Relaxed surfaces of Ca2Bi2Te5 (P-3m1)

Miller indices refer to the conventional cell with roughly a = 4.4 Å, c = 17.9 Å. A slab's termination, or an adsorbate's site, needn't be the most stable one. Unless it was free, the lattice is the bulk crystal's, which may come from another functional.

A (0001) slab (2 Bi, 2 Ca and 5 Te atoms), relaxed in r2SCAN+rVV10:
9
Lattice="4.4374 0 0 -2.2187 3.8429 0 0 0 29.8763" pbc="T T F"
Te 2.219 1.281 7.528
Bi 0 0 9.187
Te 0 2.562 11.252
Ca 2.219 1.281 13.094
Te 0 0 14.938
Ca 0 2.562 16.782
Te 2.219 1.281 18.624
Bi 0 0 20.689
Te 0 2.562 22.349
